Relaxed structures: Pnnm FeAs2(101) on C2/m Ga2O3(100)

1 cell of FeAs2(101) on 2 of Ga2O3(100), with [10-1] along [001]; the film is strained by +2.1% and −2.8% in the plane and +0.3% along its normal. The learned potential PET-MAD placed the film on the substrate, for up to three pairs of terminations. DFT then relaxed up to 6 Å on each side of the interface, with the rest of the substrate held and the rest of the film rigid, and the same atoms of each slab alone.

The interface (36 As, 18 Fe, 32 Ga and 48 O atoms), relaxed in r2SCAN+rVV10:
134
Lattice="0 5.807 0 -6.0793 0 0 0 0 60.48" pbc="T T F"
O -4.562 1.219 7.876
O -1.522 1.219 7.876
O -4.56 4.522 7.894
O -1.52 4.522 7.894
Ga -3.042 5.777 8.153
Ga -0.002 5.777 8.153
Ga -4.56 2.866 8.754
Ga -1.52 2.866 8.754
O -3.04 2.854 9.816
O 0 2.854 9.816
O -3.04 5.8 10.044
O 0 5.8 10.044
Ga -4.559 5.769 11.058
Ga -1.52 5.769 11.058
Ga -3.042 2.958 11.764
Ga -0.002 2.958 11.764
O -4.561 4.153 11.899
O -1.522 4.153 11.899
O -4.561 1.573 11.969
O -1.521 1.573 11.969
O -3.04 2.749 13.788
O 0 2.749 13.788
O -3.04 0.141 13.876
O 0 0.141 13.876
Ga -4.559 1.353 13.956
Ga -1.52 1.353 13.956
Ga -3.04 4.341 14.763
Ga 0 4.341 14.763
O -4.559 4.299 15.802
O -1.52 4.299 15.802
O -4.559 1.485 15.886
O -1.52 1.485 15.886
Ga -3.04 1.442 16.925
Ga 0 1.442 16.925
Ga -4.559 4.431 17.732
Ga -1.52 4.431 17.732
O -3.04 5.643 17.812
O 0 5.643 17.812
O -3.04 3.035 17.9
O 0 3.035 17.9
O -4.559 4.206 19.729
O -1.52 4.206 19.729
O -4.559 1.599 19.817
O -1.52 1.599 19.817
Ga -3.04 2.811 19.897
Ga 0 2.811 19.897
Ga -4.559 5.799 20.705
Ga -1.52 5.799 20.705
O -3.04 5.756 21.744
O 0 5.756 21.744
O -3.04 2.943 21.827
O 0 2.943 21.827
Ga -4.559 2.9 22.866
Ga -1.52 2.9 22.866
Ga -3.04 0.081 23.674
Ga 0 0.081 23.674
O -4.559 1.293 23.754
O -1.52 1.293 23.754
O -4.559 4.492 23.842
O -1.52 4.492 23.842
O -3.029 5.665 25.659
O -0.005 5.673 25.664
O -6.078 3.074 25.75
O -3.029 3.076 25.761
Ga -4.556 4.276 25.838
Ga -1.512 4.281 25.848
Ga -3.022 1.455 26.606
Ga -0.004 1.467 26.618
O -4.548 1.407 27.613
O -1.518 1.419 27.663
O -4.557 4.424 27.759
O -1.507 4.397 27.793
Ga -6.058 4.405 28.835
Ga -3.046 4.361 28.802
Ga -4.554 1.465 29.51
Ga -1.5 1.495 29.586
O -6.021 2.729 29.591
O -3.101 2.741 29.721
O -3.027 0.162 29.765
O -6.033 0.171 29.86
As -2.493 5.143 32.042
As -1.195 2.249 32.067
Fe -0.364 0.12 32.37
Fe -3.297 3.053 32.398
As -4.226 0.965 32.704
As -5.528 3.86 32.657
As -1.157 0.888 34.411
As -2.521 3.795 34.433
Fe -3.375 1.657 34.836
Fe -0.305 4.564 34.841
As -5.55 2.465 35.285
As -4.212 5.36 35.306
As -2.512 2.423 36.917
As -1.157 5.327 36.918
Fe -3.354 0.306 37.368
Fe -0.314 3.21 37.368
As -5.551 1.092 37.819
As -4.196 3.995 37.818
As -2.512 1.088 39.437
As -1.157 3.992 39.437
Fe -0.314 1.875 39.888
Fe -3.354 4.778 39.887
As -4.196 2.66 40.338
As -5.551 5.564 40.339
As -1.157 2.657 41.957
As -2.512 5.56 41.956
Fe -0.314 0.54 42.407
Fe -3.354 3.443 42.407
As -4.196 1.325 42.857
As -5.551 4.229 42.858
As -1.157 1.322 44.476
As -2.512 4.225 44.476
Fe -3.354 2.108 44.927
Fe -0.314 5.012 44.927
As -5.551 2.894 45.378
As -4.196 5.797 45.377
As -2.512 2.89 46.995
As -1.157 5.794 46.996
Fe -3.354 0.773 47.446
Fe -0.314 3.677 47.446
As -5.551 1.559 47.897
As -4.196 4.462 47.897
As -2.495 1.507 49.533
As -1.172 4.412 49.535
Fe -0.327 2.324 49.943
Fe -3.34 5.227 49.944
As -5.546 0.192 50.377
As -4.2 3.092 50.378
As -2.489 0.052 52.252
As -1.18 2.954 52.252
Fe -0.245 0.865 52.397
Fe -3.419 3.769 52.395
As -4.254 1.705 52.833
As -5.497 4.605 52.826

The strained slab of Pnnm FeAs2(101) alone (36 As and 18 Fe atoms), relaxed in r2SCAN+rVV10:
54
Lattice="0 5.807 0 -6.0793 0 0 0 0 34.56" pbc="T T F"
As -1.054 2.307 6.844
As -2.313 5.21 6.844
Fe -0.247 0.241 7.33
Fe -3.12 3.145 7.33
As -4.066 1.057 7.525
As -5.381 3.96 7.525
As -1.026 0.93 9.329
As -2.341 3.834 9.328
Fe -3.219 1.686 9.74
Fe -0.149 4.589 9.74
As -5.393 2.498 10.187
As -4.054 5.401 10.186
As -2.361 2.457 11.814
As -1.006 5.361 11.814
Fe -3.204 0.339 12.264
Fe -0.164 3.243 12.265
As -5.401 1.125 12.716
As -4.046 4.028 12.715
As -2.361 1.122 14.333
As -1.006 4.026 14.334
Fe -0.164 1.908 14.784
Fe -3.204 4.811 14.784
As -4.046 2.693 15.234
As -5.401 5.597 15.235
As -1.006 2.691 16.853
As -2.361 5.594 16.853
Fe -0.164 0.573 17.304
Fe -3.204 3.476 17.304
As -4.046 1.358 17.754
As -5.401 4.262 17.755
As -1.006 1.356 19.373
As -2.361 4.259 19.372
Fe -3.204 2.141 19.823
Fe -0.164 5.045 19.823
As -4.046 0.023 20.274
As -5.401 2.927 20.274
As -1.006 0.021 21.893
As -2.361 2.924 21.892
Fe -3.204 0.806 22.343
Fe -0.164 3.71 22.343
As -5.401 1.592 22.794
As -4.046 4.495 22.793
As -2.344 1.54 24.43
As -1.022 4.445 24.431
Fe -0.176 2.358 24.839
Fe -3.189 5.261 24.841
As -5.396 0.225 25.274
As -4.049 3.125 25.274
As -2.338 0.085 27.149
As -1.029 2.988 27.149
Fe -0.095 0.898 27.294
Fe -3.269 3.802 27.291
As -4.103 1.739 27.73
As -5.346 4.638 27.723
